Relaxed structures: Fm-3m Pb(111) on Pnnm CaCl2(010)

12 cells of Pb(111) on 5 of CaCl2(010), with [1-21] along [100]; the film is strained by +2.1% and −1.6% in the plane and −0.1% along its normal. The learned potential PET-MAD placed the film on the substrate, for up to three pairs of terminations. DFT then relaxed up to 6 Å on each side of the interface, with the rest of the substrate held and the rest of the film rigid, and the same atoms of each slab alone.

The interface (Ca30Cl60Pb60), relaxed in r2SCAN+rVV10:
150
Lattice="0 6.2035 0 -20.7121 0 0 0 0 46.08" pbc="T T F"
Cl -20.707 4.192 6.644
Cl -16.565 4.192 6.644
Cl -12.422 4.192 6.644
Cl -8.28 4.192 6.644
Cl -4.138 4.192 6.644
Ca -18.638 3.147 7.93
Ca -14.496 3.147 7.93
Ca -10.353 3.147 7.93
Ca -6.211 3.147 7.93
Ca -2.068 3.147 7.93
Cl -20.708 1.544 8.886
Cl -16.566 1.544 8.886
Cl -12.423 1.544 8.886
Cl -8.281 1.544 8.886
Cl -4.138 1.544 8.886
Cl -18.639 4.706 10.133
Cl -14.497 4.706 10.133
Cl -10.355 4.706 10.133
Cl -6.212 4.706 10.133
Cl -2.07 4.706 10.133
Ca -16.569 0 11.124
Ca -12.427 0 11.124
Ca -8.285 0 11.124
Ca -4.142 0 11.124
Ca 0 0 11.124
Cl -18.641 1.423 12.197
Cl -14.498 1.423 12.197
Cl -10.356 1.423 12.197
Cl -6.214 1.423 12.197
Cl -2.071 1.423 12.197
Cl -16.57 4.525 13.271
Cl -12.427 4.525 13.271
Cl -8.285 4.525 13.271
Cl -4.142 4.525 13.271
Cl 0 4.525 13.271
Ca -18.641 3.102 14.352
Ca -14.498 3.102 14.352
Ca -10.356 3.102 14.352
Ca -6.214 3.102 14.352
Ca -2.071 3.102 14.352
Cl -16.57 1.679 15.432
Cl -12.427 1.679 15.432
Cl -8.285 1.679 15.432
Cl -4.142 1.679 15.432
Cl 0 1.679 15.432
Cl -18.641 4.78 16.507
Cl -14.498 4.78 16.507
Cl -10.356 4.78 16.507
Cl -6.214 4.78 16.507
Cl -2.071 4.78 16.507
Ca -16.57 0 17.587
Ca -12.427 0 17.587
Ca -8.285 0 17.587
Ca -4.142 0 17.587
Ca 0 0 17.587
Cl -18.641 1.423 18.668
Cl -14.498 1.423 18.668
Cl -10.356 1.423 18.668
Cl -6.214 1.423 18.668
Cl -2.071 1.423 18.668
Cl -16.57 4.525 19.742
Cl -12.427 4.525 19.742
Cl -8.285 4.525 19.742
Cl -4.142 4.525 19.742
Cl 0 4.525 19.742
Ca -18.64 3.098 20.841
Ca -14.5 3.098 20.838
Ca -10.358 3.099 20.833
Ca -6.213 3.1 20.832
Ca -2.069 3.099 20.837
Cl -16.568 1.58 21.778
Cl -12.425 1.58 21.773
Cl -8.284 1.581 21.766
Cl -4.144 1.581 21.769
Cl -0.002 1.581 21.778
Cl -10.354 4.644 23.101
Cl -6.213 4.643 23.1
Cl -18.642 4.658 23.1
Cl -14.497 4.653 23.1
Cl -2.072 4.652 23.1
Ca -16.569 0.055 24.014
Ca -12.425 0.053 24.001
Ca -8.284 0.053 23.987
Ca -4.143 0.054 23.994
Ca -0.001 0.057 24.013
Cl -18.641 1.44 24.955
Cl -14.491 1.429 24.963
Cl -10.349 1.418 24.97
Cl -6.217 1.417 24.971
Cl -2.08 1.427 24.967
Pb -18.475 2.927 28.04
Pb -15.027 2.931 28.041
Pb -11.574 2.925 28.043
Pb -8.12 2.919 28.044
Pb -4.665 2.921 28.044
Pb -1.212 2.928 28.041
Pb -20.213 5.969 28.017
Pb -16.746 5.969 28.015
Pb -13.283 5.973 28.027
Pb -9.835 5.972 28.04
Pb -6.397 5.971 28.042
Pb -2.956 5.972 28.032
Pb -15.037 5.048 30.718
Pb -11.589 5.03 30.735
Pb -8.123 5.02 30.748
Pb -4.652 5.025 30.742
Pb -1.196 5.041 30.723
Pb -18.47 5.054 30.712
Pb -20.201 1.94 30.779
Pb -16.748 1.943 30.782
Pb -13.296 1.932 30.775
Pb -9.844 1.92 30.77
Pb -6.392 1.918 30.769
Pb -2.94 1.926 30.772
Pb -18.477 0.963 33.574
Pb -15.025 0.963 33.574
Pb -11.573 0.963 33.574
Pb -8.121 0.963 33.574
Pb -4.669 0.963 33.574
Pb -1.217 0.963 33.574
Pb -20.203 4.065 33.574
Pb -16.751 4.065 33.574
Pb -13.299 4.065 33.574
Pb -9.847 4.065 33.574
Pb -6.395 4.065 33.574
Pb -2.943 4.065 33.574
Pb -18.476 2.985 36.493
Pb -15.024 2.985 36.493
Pb -11.572 2.985 36.493
Pb -8.12 2.985 36.493
Pb -4.668 2.985 36.493
Pb -1.216 2.985 36.493
Pb -20.202 6.087 36.493
Pb -16.75 6.087 36.493
Pb -13.298 6.087 36.493
Pb -9.846 6.087 36.493
Pb -6.394 6.087 36.493
Pb -2.942 6.087 36.493
Pb -20.191 1.919 39.242
Pb -16.739 1.919 39.242
Pb -13.287 1.919 39.242
Pb -9.835 1.919 39.242
Pb -6.383 1.919 39.242
Pb -2.931 1.919 39.242
Pb -18.465 5.02 39.242
Pb -15.013 5.02 39.242
Pb -11.561 5.02 39.242
Pb -8.109 5.02 39.242
Pb -4.657 5.02 39.242
Pb -1.205 5.02 39.242

The strained slab of Fm-3m Pb(111) alone (Pb60), relaxed in r2SCAN+rVV10:
60
Lattice="0 6.2035 0 -20.7121 0 0 0 0 25.6" pbc="T T F"
Pb -18.45 2.834 7.256
Pb -14.998 2.834 7.256
Pb -11.546 2.834 7.256
Pb -8.094 2.833 7.256
Pb -4.642 2.834 7.257
Pb -1.19 2.834 7.257
Pb -20.175 5.935 7.257
Pb -16.723 5.935 7.256
Pb -13.271 5.935 7.256
Pb -9.819 5.935 7.256
Pb -6.367 5.935 7.256
Pb -2.915 5.935 7.257
Pb -20.174 1.823 9.953
Pb -16.722 1.822 9.953
Pb -13.27 1.823 9.953
Pb -9.818 1.823 9.953
Pb -6.366 1.822 9.953
Pb -2.914 1.822 9.954
Pb -18.448 4.924 9.953
Pb -14.996 4.925 9.953
Pb -11.543 4.925 9.953
Pb -8.091 4.924 9.953
Pb -4.64 4.924 9.953
Pb -1.188 4.925 9.954
Pb -18.441 0.755 12.788
Pb -14.989 0.755 12.788
Pb -11.536 0.755 12.788
Pb -8.084 0.755 12.788
Pb -4.632 0.755 12.788
Pb -1.18 0.755 12.788
Pb -20.166 3.857 12.788
Pb -16.715 3.857 12.788
Pb -13.262 3.857 12.788
Pb -9.81 3.857 12.788
Pb -6.358 3.857 12.788
Pb -2.906 3.857 12.788
Pb -18.439 2.777 15.707
Pb -14.987 2.777 15.707
Pb -11.535 2.777 15.707
Pb -8.083 2.777 15.707
Pb -4.631 2.777 15.707
Pb -1.179 2.777 15.707
Pb -20.165 5.878 15.707
Pb -16.713 5.878 15.707
Pb -13.261 5.878 15.707
Pb -9.809 5.878 15.707
Pb -6.357 5.878 15.707
Pb -2.905 5.878 15.707
Pb -20.154 1.71 18.456
Pb -16.703 1.71 18.456
Pb -13.251 1.71 18.456
Pb -9.798 1.71 18.456
Pb -6.346 1.71 18.456
Pb -2.894 1.71 18.456
Pb -18.428 4.812 18.456
Pb -14.977 4.812 18.456
Pb -11.524 4.812 18.456
Pb -8.072 4.812 18.456
Pb -4.62 4.812 18.456
Pb -1.168 4.812 18.456
